Relaxed surfaces of YMg4Pd2 (P42/mnm)

Miller indices refer to the conventional cell with roughly a = 8.0 Å, c = 4.4 Å. A slab's termination, or an adsorbate's site, needn't be the most stable one. Unless it was free, the lattice is the bulk crystal's, which may come from another functional.

A (100) slab with H added as an adsorbate (1 H, 64 Mg, 32 Pd and 16 Y atoms), relaxed in RPBE with the first 58 atoms held:
113
Lattice="9.0841 0 0 0 16.2787 0 0 0 31.5787" pbc="T T F"
Mg 2.271 5.112 7.104
Mg 6.813 5.112 7.104
Y 0 16.263 7.072
Y 4.542 16.263 7.072
Mg 2.271 13.315 7.212
Mg 6.813 13.315 7.212
Mg 0 11.415 7.446
Mg 4.542 11.415 7.446
Mg 0 3.234 7.579
Mg 4.542 3.234 7.579
Pd 2.271 1.698 8.152
Pd 6.813 1.698 8.152
Pd 2.271 10.352 8.421
Pd 6.813 10.352 8.421
Pd 0 5.717 8.622
Pd 4.542 5.717 8.622
Pd 0 13.916 8.618
Pd 4.542 13.916 8.618
Mg 2.271 7.529 8.837
Mg 6.813 7.529 8.837
Mg 2.271 15.46 9.289
Mg 6.813 15.46 9.289
Mg 0 9.583 9.704
Mg 4.542 9.583 9.704
Mg 0 1.522 9.915
Mg 4.542 1.522 9.915
Y 2.271 4.293 10.318
Y 6.813 4.293 10.318
Y 2.271 12.219 10.546
Y 6.813 12.219 10.546
Mg 0 6.843 11.104
Mg 4.542 6.843 11.104
Mg 0 14.986 11.21
Mg 4.542 14.986 11.21
Mg 2.271 8.854 11.694
Mg 6.813 8.854 11.694
Mg 2.271 0.717 11.894
Mg 6.813 0.717 11.894
Pd 0 10.335 12.321
Pd 4.542 10.335 12.321
Pd 0 2.111 12.52
Pd 4.542 2.111 12.52
Pd 2.271 6.271 12.634
Pd 6.813 6.271 12.634
Pd 2.271 14.394 12.658
Pd 6.813 14.394 12.658
Mg 0 4.781 13.163
Mg 4.542 4.781 13.163
Mg 0 12.933 13.214
Mg 4.542 12.933 13.214
Mg 2.271 10.85 13.812
Mg 6.813 10.85 13.812
Mg 2.271 2.753 13.859
Mg 6.813 2.753 13.859
Y 0 8.139 14.439
Y 4.542 8.139 14.439
Y 0 0 14.639
Y 4.542 0 14.639
Mg 2.271 5.401 15.221
Mg 6.813 5.386 15.213
Mg 2.271 13.577 15.263
Mg 6.813 13.555 15.28
Mg 4.544 3.357 15.902
Mg 9.082 3.357 15.903
Mg 0.033 11.496 15.865
Mg 4.51 11.496 15.865
Pd 6.813 1.839 16.43
Pd 6.813 10.057 16.351
Pd 2.271 1.876 16.452
Pd 2.271 9.984 16.504
Pd 4.555 6.023 16.564
Pd 9.071 6.024 16.564
Pd 0.005 14.092 16.762
Pd 4.537 14.091 16.763
Mg 6.813 7.459 17.134
Mg 2.271 7.347 17.286
Mg 2.271 15.583 17.353
Mg 6.813 15.55 17.421
Mg 4.618 9.423 17.845
Mg 9.008 9.423 17.844
Mg 4.554 1.305 17.974
Mg 9.072 1.305 17.974
Y 6.813 12.18 18.557
Y 2.271 12.263 18.563
Y 6.813 3.889 18.703
Y 2.271 3.845 18.766
Mg 4.653 6.631 19.174
Mg 8.973 6.631 19.175
Mg 0.012 14.855 19.384
Mg 4.531 14.856 19.385
Mg 2.271 9.135 19.582
Mg 6.813 8.843 19.959
Mg 2.271 0.614 20.162
Mg 6.813 0.686 20.302
Pd 0.006 2.476 20.443
Pd 4.537 2.476 20.443
Pd 4.559 10.557 20.395
Pd 9.068 10.557 20.395
Pd 2.271 6.578 20.637
Pd 6.813 14.118 20.625
Pd 2.271 14.094 20.717
Pd 6.813 6.191 20.951
Mg 0.196 4.971 21.512
Mg 4.346 4.971 21.511
Mg 4.571 13.005 21.617
Mg 9.055 13.005 21.618
Mg 6.813 3.32 21.881
Mg 2.271 11.119 21.855
Mg 6.813 11.051 21.879
Mg 2.271 2.855 22.006
Y 0.378 8.31 22.034
Y 4.166 8.309 22.034
H 2.271 9.204 23.023

A (100) slab with H added as an adsorbate (1 H, 64 Mg, 32 Pd and 16 Y atoms), relaxed in RPBE with the first 58 atoms held:
113
Lattice="9.0841 0 0 0 16.2787 0 0 0 31.5787" pbc="T T F"
Mg 2.271 5.112 7.104
Mg 6.813 5.112 7.104
Y 0 16.263 7.072
Y 4.542 16.263 7.072
Mg 2.271 13.315 7.212
Mg 6.813 13.315 7.212
Mg 0 11.415 7.446
Mg 4.542 11.415 7.446
Mg 0 3.234 7.579
Mg 4.542 3.234 7.579
Pd 2.271 1.698 8.152
Pd 6.813 1.698 8.152
Pd 2.271 10.352 8.421
Pd 6.813 10.352 8.421
Pd 0 5.717 8.622
Pd 4.542 5.717 8.622
Pd 0 13.916 8.618
Pd 4.542 13.916 8.618
Mg 2.271 7.529 8.837
Mg 6.813 7.529 8.837
Mg 2.271 15.46 9.289
Mg 6.813 15.46 9.289
Mg 0 9.583 9.704
Mg 4.542 9.583 9.704
Mg 0 1.522 9.915
Mg 4.542 1.522 9.915
Y 2.271 4.293 10.318
Y 6.813 4.293 10.318
Y 2.271 12.219 10.546
Y 6.813 12.219 10.546
Mg 0 6.843 11.104
Mg 4.542 6.843 11.104
Mg 0 14.986 11.21
Mg 4.542 14.986 11.21
Mg 2.271 8.854 11.694
Mg 6.813 8.854 11.694
Mg 2.271 0.717 11.894
Mg 6.813 0.717 11.894
Pd 0 10.335 12.321
Pd 4.542 10.335 12.321
Pd 0 2.111 12.52
Pd 4.542 2.111 12.52
Pd 2.271 6.271 12.634
Pd 6.813 6.271 12.634
Pd 2.271 14.394 12.658
Pd 6.813 14.394 12.658
Mg 0 4.781 13.163
Mg 4.542 4.781 13.163
Mg 0 12.933 13.214
Mg 4.542 12.933 13.214
Mg 2.271 10.85 13.812
Mg 6.813 10.85 13.812
Mg 2.271 2.753 13.859
Mg 6.813 2.753 13.859
Y 0 8.139 14.439
Y 4.542 8.139 14.439
Y 0 0 14.639
Y 4.542 0 14.639
Mg 2.271 5.371 15.219
Mg 6.813 5.395 15.216
Mg 2.271 13.561 15.269
Mg 6.813 13.57 15.258
Mg 4.549 11.487 15.85
Mg 9.077 11.487 15.85
Mg 4.548 3.36 15.918
Mg 9.078 3.36 15.918
Pd 6.813 1.848 16.444
Pd 2.271 1.872 16.449
Pd 2.271 10.045 16.427
Pd 6.813 9.995 16.419
Pd 0.004 6.029 16.543
Pd 4.538 6.029 16.543
Pd 0 14.081 16.751
Pd 4.542 14.081 16.751
Mg 2.271 7.445 17.131
Mg 6.813 7.384 17.241
Mg 2.271 15.563 17.385
Mg 6.813 15.554 17.376
Mg 4.544 9.435 17.862
Mg 9.082 9.435 17.862
Mg 0.007 1.289 17.971
Mg 4.535 1.289 17.971
Y 2.271 12.208 18.543
Y 6.813 12.212 18.509
Y 6.813 3.82 18.771
Y 2.271 3.87 18.781
Mg 0.056 6.612 19.151
Mg 4.486 6.612 19.151
Mg 0.01 14.838 19.374
Mg 4.532 14.838 19.374
Mg 2.271 8.969 19.757
Mg 6.813 9.01 19.772
Mg 6.813 0.569 20.206
Mg 2.271 0.627 20.272
Pd 0.017 10.535 20.443
Pd 4.525 10.535 20.443
Pd 4.549 2.391 20.461
Pd 9.077 2.391 20.461
Pd 6.813 14.056 20.64
Pd 2.271 14.072 20.667
Pd 6.813 6.495 20.83
Pd 2.271 6.384 21.018
Mg 4.646 4.887 21.445
Mg 8.981 4.887 21.445
Mg 4.553 13.022 21.637
Mg 9.073 13.022 21.637
Mg 6.813 11.105 21.85
Mg 2.271 11.159 21.83
Mg 2.271 3.147 21.931
Mg 6.813 2.896 21.987
Y 0.018 8.175 21.983
Y 4.524 8.175 21.983
H 2.271 7.552 22.422

A (100) slab with H added as an adsorbate (1 H, 64 Mg, 32 Pd and 16 Y atoms), relaxed in RPBE with the first 58 atoms held:
113
Lattice="9.0841 0 0 0 16.2787 0 0 0 31.5787" pbc="T T F"
Mg 2.271 5.112 7.104
Mg 6.813 5.112 7.104
Y 0 16.263 7.072
Y 4.542 16.263 7.072
Mg 2.271 13.315 7.212
Mg 6.813 13.315 7.212
Mg 0 11.415 7.446
Mg 4.542 11.415 7.446
Mg 0 3.234 7.579
Mg 4.542 3.234 7.579
Pd 2.271 1.698 8.152
Pd 6.813 1.698 8.152
Pd 2.271 10.352 8.421
Pd 6.813 10.352 8.421
Pd 0 5.717 8.622
Pd 4.542 5.717 8.622
Pd 0 13.916 8.618
Pd 4.542 13.916 8.618
Mg 2.271 7.529 8.837
Mg 6.813 7.529 8.837
Mg 2.271 15.46 9.289
Mg 6.813 15.46 9.289
Mg 0 9.583 9.704
Mg 4.542 9.583 9.704
Mg 0 1.522 9.915
Mg 4.542 1.522 9.915
Y 2.271 4.293 10.318
Y 6.813 4.293 10.318
Y 2.271 12.219 10.546
Y 6.813 12.219 10.546
Mg 0 6.843 11.104
Mg 4.542 6.843 11.104
Mg 0 14.986 11.21
Mg 4.542 14.986 11.21
Mg 2.271 8.854 11.694
Mg 6.813 8.854 11.694
Mg 2.271 0.717 11.894
Mg 6.813 0.717 11.894
Pd 0 10.335 12.321
Pd 4.542 10.335 12.321
Pd 0 2.111 12.52
Pd 4.542 2.111 12.52
Pd 2.271 6.271 12.634
Pd 6.813 6.271 12.634
Pd 2.271 14.394 12.658
Pd 6.813 14.394 12.658
Mg 0 4.781 13.163
Mg 4.542 4.781 13.163
Mg 0 12.933 13.214
Mg 4.542 12.933 13.214
Mg 2.271 10.85 13.812
Mg 6.813 10.85 13.812
Mg 2.271 2.753 13.859
Mg 6.813 2.753 13.859
Y 0 8.139 14.439
Y 4.542 8.139 14.439
Y 0 0 14.639
Y 4.542 0 14.639
Mg 2.271 5.392 15.214
Mg 6.813 5.377 15.224
Mg 2.271 13.569 15.267
Mg 6.813 13.555 15.265
Mg 0.011 3.359 15.907
Mg 4.531 3.359 15.907
Mg 0.003 11.497 15.856
Mg 4.539 11.497 15.856
Pd 6.813 1.886 16.44
Pd 2.271 10.042 16.44
Pd 6.813 10.041 16.414
Pd 2.271 1.843 16.462
Pd 0.001 6.032 16.556
Pd 4.541 6.031 16.555
Pd 4.55 14.097 16.742
Pd 9.076 14.097 16.741
Mg 2.271 7.428 17.177
Mg 6.813 7.439 17.161
Mg 2.271 15.539 17.418
Mg 6.813 15.579 17.365
Mg 4.553 9.448 17.866
Mg 9.074 9.447 17.866
Mg 4.554 1.3 17.965
Mg 9.072 1.301 17.965
Y 2.27 12.204 18.522
Y 6.813 12.206 18.56
Y 6.813 3.855 18.74
Y 2.272 3.861 18.752
Mg 4.56 6.632 19.155
Mg 9.067 6.631 19.155
Mg 4.579 14.853 19.372
Mg 9.048 14.852 19.371
Mg 2.271 8.979 19.755
Mg 6.813 8.961 19.798
Mg 2.271 0.653 20.186
Mg 6.814 0.621 20.253
Pd 4.547 2.427 20.448
Pd 9.08 2.428 20.448
Pd 0.004 10.506 20.461
Pd 4.54 10.507 20.462
Pd 6.814 14.038 20.707
Pd 2.271 14.182 20.651
Pd 6.813 6.422 20.937
Pd 2.271 6.464 20.89
Mg 0.033 4.912 21.475
Mg 4.51 4.912 21.474
Mg 0.052 12.978 21.591
Mg 4.492 12.978 21.591
Mg 6.813 3.087 21.946
Mg 6.814 11.137 21.858
Mg 2.271 3.006 21.962
Y 0.002 8.16 21.998
Y 4.54 8.159 21.998
Mg 2.271 10.939 21.95
H 2.271 13.174 22.101

A (100) slab with H added as an adsorbate (1 H, 64 Mg, 32 Pd and 16 Y atoms), relaxed in RPBE with the first 58 atoms held:
113
Lattice="9.0841 0 0 0 16.2787 0 0 0 31.5787" pbc="T T F"
Mg 2.271 5.112 7.104
Mg 6.813 5.112 7.104
Y 0 16.263 7.072
Y 4.542 16.263 7.072
Mg 2.271 13.315 7.212
Mg 6.813 13.315 7.212
Mg 0 11.415 7.446
Mg 4.542 11.415 7.446
Mg 0 3.234 7.579
Mg 4.542 3.234 7.579
Pd 2.271 1.698 8.152
Pd 6.813 1.698 8.152
Pd 2.271 10.352 8.421
Pd 6.813 10.352 8.421
Pd 0 5.717 8.622
Pd 4.542 5.717 8.622
Pd 0 13.916 8.618
Pd 4.542 13.916 8.618
Mg 2.271 7.529 8.837
Mg 6.813 7.529 8.837
Mg 2.271 15.46 9.289
Mg 6.813 15.46 9.289
Mg 0 9.583 9.704
Mg 4.542 9.583 9.704
Mg 0 1.522 9.915
Mg 4.542 1.522 9.915
Y 2.271 4.293 10.318
Y 6.813 4.293 10.318
Y 2.271 12.219 10.546
Y 6.813 12.219 10.546
Mg 0 6.843 11.104
Mg 4.542 6.843 11.104
Mg 0 14.986 11.21
Mg 4.542 14.986 11.21
Mg 2.271 8.854 11.694
Mg 6.813 8.854 11.694
Mg 2.271 0.717 11.894
Mg 6.813 0.717 11.894
Pd 0 10.335 12.321
Pd 4.542 10.335 12.321
Pd 0 2.111 12.52
Pd 4.542 2.111 12.52
Pd 2.271 6.271 12.634
Pd 6.813 6.271 12.634
Pd 2.271 14.394 12.658
Pd 6.813 14.394 12.658
Mg 0 4.781 13.163
Mg 4.542 4.781 13.163
Mg 0 12.933 13.214
Mg 4.542 12.933 13.214
Mg 2.271 10.85 13.812
Mg 6.813 10.85 13.812
Mg 2.271 2.753 13.859
Mg 6.813 2.753 13.859
Y 0 8.139 14.439
Y 4.542 8.139 14.439
Y 0 0 14.639
Y 4.542 0 14.639
Mg 2.281 5.463 15.154
Mg 6.787 5.496 15.229
Mg 2.236 13.565 15.302
Mg 6.859 13.573 15.254
Mg 4.557 3.218 15.751
Mg 9.064 3.316 15.793
Mg 0 11.371 15.848
Mg 4.563 11.467 15.924
Pd 2.263 1.59 16.304
Pd 6.804 1.747 16.357
Pd 2.278 9.953 16.44
Pd 6.803 9.854 16.495
Pd 0.008 5.957 16.65
Pd 4.567 14.118 16.589
Pd 4.509 5.792 16.779
Pd 9.066 13.937 16.887
Mg 2.32 7.379 17.225
Mg 6.847 15.537 17.42
Mg 6.746 7.266 17.561
Mg 2.236 15.44 17.61
Mg 4.547 1.122 17.943
Mg 9.057 1.353 17.913
Mg 0.012 9.262 17.923
Mg 4.501 9.44 17.987
Y 2.377 3.84 18.127
Y 6.707 3.951 18.371
Y 7.088 12.2 18.475
Y 2.086 12.103 18.661
Mg 4.645 14.324 19.159
Mg 0.215 6.251 19.34
Mg 4.303 6.261 19.502
Mg 8.947 14.976 19.463
Mg 6.767 9.22 19.804
Mg 2.263 8.919 19.903
Pd 0.142 3.294 19.962
Mg 1.945 1.123 20.238
Pd 4.513 2.558 20.205
Mg 7.129 1.269 20.357
Pd 9.078 10.695 20.457
Pd 2.35 14.638 20.482
Pd 4.475 10.631 20.565
Pd 6.844 6.685 20.77
Pd 6.712 14.228 20.829
Mg 4.555 0.013 21.391
Mg 2.561 3.985 21.38
Pd 2.166 6.679 21.488
Mg 0.261 13.191 21.629
Mg 5.732 4.409 21.651
Mg 6.779 11.517 21.793
Mg 4.231 13.155 21.786
Mg 8.743 5.055 21.966
Y 4.656 8.178 22.046
Y 8.901 8.332 22.046
Mg 2.236 10.88 22.088
H 1.034 6.494 22.846

A (100) slab (64 Mg, 32 Pd and 16 Y atoms), relaxed in RPBE with the first 58 atoms held:
112
Lattice="9.0841 0 0 0 16.2787 0 0 0 31.5787" pbc="T T F"
Mg 2.271 5.112 7.104
Mg 6.813 5.112 7.104
Y 0 16.263 7.072
Y 4.542 16.263 7.072
Mg 2.271 13.315 7.212
Mg 6.813 13.315 7.212
Mg 0 11.415 7.446
Mg 4.542 11.415 7.446
Mg 0 3.234 7.579
Mg 4.542 3.234 7.579
Pd 2.271 1.698 8.152
Pd 6.813 1.698 8.152
Pd 2.271 10.352 8.421
Pd 6.813 10.352 8.421
Pd 0 5.717 8.622
Pd 4.542 5.717 8.622
Pd 0 13.916 8.618
Pd 4.542 13.916 8.618
Mg 2.271 7.529 8.837
Mg 6.813 7.529 8.837
Mg 2.271 15.46 9.289
Mg 6.813 15.46 9.289
Mg 0 9.583 9.704
Mg 4.542 9.583 9.704
Mg 0 1.522 9.915
Mg 4.542 1.522 9.915
Y 2.271 4.293 10.318
Y 6.813 4.293 10.318
Y 2.271 12.219 10.546
Y 6.813 12.219 10.546
Mg 0 6.843 11.104
Mg 4.542 6.843 11.104
Mg 0 14.986 11.21
Mg 4.542 14.986 11.21
Mg 2.271 8.854 11.694
Mg 6.813 8.854 11.694
Mg 2.271 0.717 11.894
Mg 6.813 0.717 11.894
Pd 0 10.335 12.321
Pd 4.542 10.335 12.321
Pd 0 2.111 12.52
Pd 4.542 2.111 12.52
Pd 2.271 6.271 12.634
Pd 6.813 6.271 12.634
Pd 2.271 14.394 12.658
Pd 6.813 14.394 12.658
Mg 0 4.781 13.163
Mg 4.542 4.781 13.163
Mg 0 12.933 13.214
Mg 4.542 12.933 13.214
Mg 2.271 10.85 13.812
Mg 6.813 10.85 13.812
Mg 2.271 2.753 13.859
Mg 6.813 2.753 13.859
Y 0 8.139 14.439
Y 4.542 8.139 14.439
Y 0 0 14.639
Y 4.542 0 14.639
Mg 2.271 5.382 15.217
Mg 6.813 5.383 15.218
Mg 2.271 13.564 15.269
Mg 6.813 13.565 15.266
Mg 0 3.358 15.912
Mg 4.542 3.358 15.912
Mg 4.543 11.493 15.858
Mg 9.083 11.493 15.858
Pd 2.271 1.861 16.446
Pd 6.813 1.866 16.447
Pd 2.271 10.031 16.421
Pd 6.813 10.024 16.424
Pd 0.001 6.028 16.548
Pd 4.541 6.028 16.548
Pd -0.001 14.089 16.755
Pd 4.543 14.089 16.755
Mg 2.271 7.427 17.17
Mg 6.813 7.419 17.185
Mg 2.271 15.56 17.388
Mg 6.813 15.563 17.378
Mg 0.001 9.436 17.864
Mg 4.541 9.436 17.864
Mg 0 1.292 17.97
Mg 4.542 1.292 17.97
Y 2.271 12.201 18.55
Y 6.813 12.206 18.543
Y 2.271 3.846 18.75
Y 6.813 3.844 18.761
Mg 0.008 6.616 19.15
Mg 4.534 6.616 19.15
Mg 4.545 14.844 19.378
Mg 9.081 14.844 19.377
Mg 2.271 8.96 19.782
Mg 6.813 8.975 19.778
Mg 2.271 0.62 20.242
Mg 6.813 0.608 20.231
Pd 4.543 2.421 20.455
Pd 9.083 2.421 20.455
Pd 0.002 10.51 20.452
Pd 4.54 10.51 20.451
Pd 2.271 14.083 20.651
Pd 6.813 14.068 20.661
Pd 2.271 6.428 20.925
Pd 6.813 6.453 20.898
Mg 4.56 4.908 21.478
Mg 9.066 4.908 21.478
Mg 0.007 13.002 21.617
Mg 4.535 13.002 21.617
Mg 2.271 11.091 21.86
Mg 6.813 11.107 21.852
Mg 6.813 3.012 21.967
Mg 2.271 3.061 21.953
Y -0.001 8.16 21.988
Y 4.543 8.16 21.988
